Relaxed structures: R-3m B6As(01-12) on P63/mmc MoTe2(0001)

2 cells of B6As(01-12) on 6 of MoTe2(0001), with [2-1-10] along [1-100]; the film is strained by +0.2% and +0.1% in the plane and +0.0% along its normal. The learned potential PET-MAD placed the film on the substrate, for up to three pairs of terminations. DFT then relaxed up to 6 Å on each side of the interface, with the rest of the substrate held and the rest of the film rigid, and the same atoms of each slab alone.

The interface (20 As, 120 B, 24 Mo and 48 Te atoms), relaxed in r2SCAN+rVV10:
212
Lattice="0 6.1415 0 -10.6375 0 0 0 0 60.48" pbc="T T F"
Te -8.87 1.024 7.625
Te -5.324 1.024 7.625
Te -1.778 1.024 7.625
Te -7.097 4.094 7.625
Te -3.551 4.094 7.625
Te -0.005 4.094 7.625
Mo -7.099 2.048 9.415
Mo -3.553 2.048 9.415
Mo -0.007 2.048 9.415
Mo -8.871 5.119 9.415
Mo -5.326 5.119 9.415
Mo -1.78 5.119 9.415
Te -8.87 1.024 11.208
Te -5.325 1.024 11.208
Te -1.779 1.024 11.208
Te -7.098 4.094 11.208
Te -3.552 4.094 11.208
Te -0.006 4.094 11.208
Te -7.092 2.047 14.686
Te -3.546 2.047 14.686
Te 0 2.047 14.686
Te -8.865 5.118 14.686
Te -5.319 5.118 14.686
Te -1.773 5.118 14.686
Mo -8.865 1.024 16.482
Mo -5.319 1.024 16.482
Mo -1.773 1.024 16.482
Mo -7.092 4.094 16.482
Mo -3.546 4.094 16.482
Mo 0 4.094 16.482
Te -7.092 2.047 18.277
Te -3.546 2.047 18.277
Te 0 2.047 18.277
Te -8.865 5.118 18.277
Te -5.319 5.118 18.277
Te -1.773 5.118 18.277
Te -8.865 1.024 21.806
Te -5.319 1.024 21.806
Te -1.773 1.024 21.806
Te -7.092 4.094 21.806
Te -3.546 4.094 21.806
Te 0 4.094 21.806
Mo -7.092 2.047 23.601
Mo -3.546 2.047 23.601
Mo 0 2.047 23.601
Mo -8.865 5.118 23.601
Mo -5.319 5.118 23.601
Mo -1.773 5.118 23.601
Te -8.865 1.024 25.397
Te -5.319 1.024 25.397
Te -1.773 1.024 25.397
Te -7.092 4.094 25.397
Te -3.546 4.094 25.397
Te 0 4.094 25.397
Te -3.51 2.002 28.833
Te -10.615 2.078 28.787
Te -5.289 5.104 28.813
Te -8.793 5.23 28.838
Te -7.031 2.131 29.044
Te -1.735 5.046 28.997
Mo -1.7 1.106 30.642
Mo -10.393 4.021 30.631
Mo -3.694 3.971 30.646
Mo -5.155 0.878 30.691
Mo -8.968 1.091 30.678
Mo -7.041 4.363 30.73
Te -6.946 2.119 32.315
Te -1.646 5.061 32.258
Te -3.468 1.848 32.479
Te -8.852 5.329 32.503
Te -0.071 2.094 32.588
Te -5.302 5.106 32.655
B -8.069 0.299 34.52
B -2.77 0.584 34.514
B -6.686 1.3 34.593
B -1.354 5.774 34.591
B -1.23 1.312 34.671
B -6.514 5.75 34.655
As -9.076 3.495 34.954
As -3.769 3.546 34.975
B -8.108 1.804 35.483
B -2.783 5.236 35.488
B -2.68 1.934 35.572
B -7.982 5.099 35.565
B -0.15 0.402 35.806
B -5.462 0.513 35.807
B -9.036 0.365 36
B -3.716 0.53 36.007
B -6.519 1.883 36.249
B -1.193 5.17 36.243
B -1.106 1.841 36.31
B -6.415 5.208 36.306
As -5.442 3.523 36.674
As -0.123 3.527 36.66
B -7.957 1.393 37.216
B -7.908 5.617 37.248
B -2.632 5.646 37.219
B -1.117 0.424 37.313
B -6.438 0.483 37.307
B -2.593 1.426 37.254
B -9.839 3.53 38.433
B -4.52 3.517 38.439
B -8.354 2.565 38.496
B -3.01 2.58 38.512
B -8.328 4.464 38.511
B -3.029 4.478 38.499
As -0.156 0.445 39.06
As -5.476 0.46 39.057
B -9.799 2.137 39.47
B -4.481 2.137 39.47
B -9.801 4.908 39.472
B -4.482 4.908 39.472
B -7.249 3.522 39.727
B -1.931 3.522 39.727
B -5.487 3.522 39.965
B -0.168 3.522 39.965
B -8.257 2.136 40.225
B -2.938 2.136 40.225
B -8.254 4.91 40.226
B -2.935 4.91 40.226
As -7.26 0.453 40.643
As -1.941 0.453 40.643
B -9.715 2.57 41.195
B -4.396 2.57 41.195
B -9.715 4.473 41.196
B -4.396 4.473 41.196
B -8.223 3.522 41.262
B -2.905 3.522 41.262
B -6.289 0.453 42.391
B -0.97 0.453 42.391
B -10.115 1.405 42.459
B -4.797 1.405 42.459
B -10.117 5.642 42.458
B -4.798 5.642 42.458
As -7.248 3.522 43.005
As -1.929 3.522 43.005
B -6.258 1.837 43.43
B -0.939 1.837 43.43
B -6.256 5.208 43.427
B -0.937 5.208 43.427
B -9.025 0.451 43.684
B -3.706 0.451 43.684
B -7.263 0.452 43.923
B -1.944 0.452 43.923
B -10.029 1.839 44.183
B -4.711 1.839 44.183
B -10.032 5.207 44.182
B -4.713 5.207 44.182
As -9.036 3.524 44.601
As -3.717 3.524 44.601
B -9.999 0.451 45.219
B -4.68 0.451 45.219
B -6.172 1.402 45.153
B -0.853 1.402 45.153
B -6.172 5.641 45.152
B -0.853 5.641 45.152
B -8.065 3.524 46.348
B -2.746 3.524 46.348
B -6.574 2.572 46.415
B -1.255 2.572 46.415
B -6.572 4.475 46.416
B -1.254 4.475 46.416
As -9.023 0.452 46.963
As -3.705 0.452 46.963
B -8.032 2.137 47.385
B -2.713 2.137 47.385
B -8.033 4.908 47.387
B -2.714 4.908 47.387
B -5.482 3.522 47.642
B -0.163 3.522 47.642
B -9.038 3.522 47.88
B -3.72 3.522 47.88
B -6.489 2.136 48.14
B -1.17 2.136 48.14
B -6.486 4.91 48.141
B -1.167 4.91 48.141
As -5.489 0.452 48.544
As -0.17 0.452 48.544
B -7.947 2.566 49.1
B -2.628 2.566 49.1
B -7.947 4.476 49.101
B -2.628 4.476 49.101
B -6.463 3.522 49.17
B -1.144 3.522 49.17
B -9.832 0.452 50.284
B -4.513 0.452 50.284
B -8.335 1.408 50.37
B -3.016 1.408 50.37
B -8.335 5.636 50.371
B -3.016 5.636 50.371
As -5.562 3.523 50.946
As -0.243 3.523 50.946
B -9.813 1.887 51.28
B -4.495 1.887 51.28
B -9.812 5.158 51.283
B -4.493 5.158 51.283
B -7.226 0.451 51.591
B -1.907 0.451 51.591
B -5.511 0.452 51.774
B -0.193 0.452 51.774
B -8.22 1.924 52.094
B -2.901 1.924 52.094
B -8.219 5.121 52.097
B -2.9 5.121 52.097
B -9.67 1.259 52.849
B -4.351 1.259 52.849
As -7.15 3.52 52.788
As -1.831 3.52 52.788
B -9.669 5.789 52.85
B -4.351 5.789 52.85
B -8.276 0.453 52.953
B -2.958 0.453 52.953

The strained slab of R-3m B6As(01-12) alone (20 As and 120 B atoms), relaxed in r2SCAN+rVV10:
140
Lattice="0 6.1415 0 -10.6375 0 0 0 0 32" pbc="T T F"
B -7.94 0.462 6.813
B -2.622 0.462 6.813
B -6.566 1.255 6.944
B -1.248 1.256 6.944
B -6.566 5.81 6.944
B -1.248 5.81 6.944
As -9.113 3.533 7.025
As -3.795 3.533 7.024
B -8.019 1.929 7.684
B -2.701 1.929 7.684
B -8.019 5.136 7.684
B -2.701 5.137 7.684
B -5.414 0.462 8.047
B -0.095 0.462 8.047
B -9.007 0.462 8.196
B -3.688 0.463 8.196
B -6.427 1.899 8.517
B -1.109 1.899 8.517
B -6.428 5.167 8.517
B -1.109 5.167 8.517
As -5.361 3.533 8.853
As -0.043 3.533 8.853
B -7.904 1.418 9.423
B -2.586 1.418 9.423
B -7.904 5.648 9.423
B -2.586 5.648 9.423
B -6.418 0.462 9.527
B -1.099 0.462 9.527
B -9.797 3.533 10.631
B -4.478 3.533 10.631
B -8.305 2.583 10.701
B -2.986 2.583 10.701
B -8.305 4.483 10.702
B -2.986 4.483 10.702
As -5.442 0.462 11.261
As -0.123 0.462 11.261
B -9.762 2.147 11.668
B -4.443 2.147 11.668
B -9.763 4.918 11.67
B -4.445 4.918 11.67
B -7.212 3.532 11.924
B -1.893 3.532 11.924
B -5.45 3.532 12.163
B -0.131 3.532 12.163
B -8.219 2.146 12.422
B -2.901 2.146 12.422
B -8.216 4.92 12.424
B -2.898 4.92 12.424
As -7.223 0.463 12.841
As -1.904 0.463 12.841
B -9.678 2.58 13.393
B -4.359 2.58 13.393
B -9.678 4.483 13.393
B -4.359 4.483 13.393
B -8.186 3.532 13.459
B -2.867 3.532 13.459
B -6.251 0.463 14.588
B -0.933 0.463 14.588
B -10.078 1.414 14.657
B -4.759 1.414 14.657
B -10.08 5.652 14.655
B -4.761 5.652 14.655
As -7.21 3.532 15.203
As -1.892 3.532 15.203
B -6.22 1.847 15.627
B -0.901 1.847 15.627
B -6.219 5.218 15.625
B -0.9 5.218 15.625
B -8.988 0.461 15.882
B -3.669 0.461 15.882
B -7.225 0.461 16.12
B -1.907 0.461 16.12
B -9.992 1.849 16.381
B -4.673 1.849 16.381
B -9.995 5.217 16.38
B -4.676 5.217 16.38
As -8.998 3.533 16.798
As -3.68 3.533 16.798
B -9.962 0.461 17.417
B -4.643 0.461 17.417
B -6.135 1.412 17.351
B -0.816 1.412 17.351
B -6.135 5.651 17.35
B -0.816 5.651 17.35
B -8.027 3.534 18.546
B -2.708 3.534 18.546
B -6.537 2.581 18.613
B -1.218 2.581 18.613
B -6.535 4.485 18.614
B -1.216 4.485 18.614
As -8.986 0.461 19.16
As -3.667 0.461 19.16
B -7.994 2.147 19.582
B -2.676 2.147 19.582
B -7.996 4.918 19.585
B -2.677 4.918 19.585
B -5.445 3.532 19.839
B -0.126 3.532 19.839
B -9.001 3.532 20.078
B -3.682 3.532 20.078
B -6.452 2.146 20.337
B -1.133 2.146 20.337
B -6.449 4.92 20.338
B -1.13 4.92 20.338
As -5.452 0.462 20.741
As -0.133 0.462 20.741
B -7.909 2.576 21.298
B -2.591 2.576 21.298
B -7.91 4.486 21.299
B -2.591 4.486 21.299
B -6.426 3.532 21.368
B -1.107 3.532 21.368
B -9.794 0.461 22.482
B -4.476 0.461 22.482
B -8.298 1.418 22.567
B -2.979 1.418 22.567
B -8.298 5.646 22.569
B -2.979 5.646 22.569
As -5.525 3.533 23.144
As -0.206 3.533 23.144
B -9.776 1.897 23.478
B -4.457 1.897 23.478
B -9.774 5.168 23.481
B -4.455 5.168 23.481
B -7.188 0.461 23.789
B -1.87 0.461 23.789
B -5.474 0.462 23.972
B -0.155 0.462 23.972
B -8.183 1.934 24.292
B -2.864 1.934 24.292
B -8.181 5.131 24.295
B -2.862 5.131 24.295
B -9.633 1.268 25.046
B -4.314 1.268 25.046
As -7.113 3.53 24.986
As -1.794 3.53 24.986
B -9.632 5.799 25.048
B -4.313 5.799 25.048
B -8.239 0.463 25.15
B -2.92 0.463 25.15
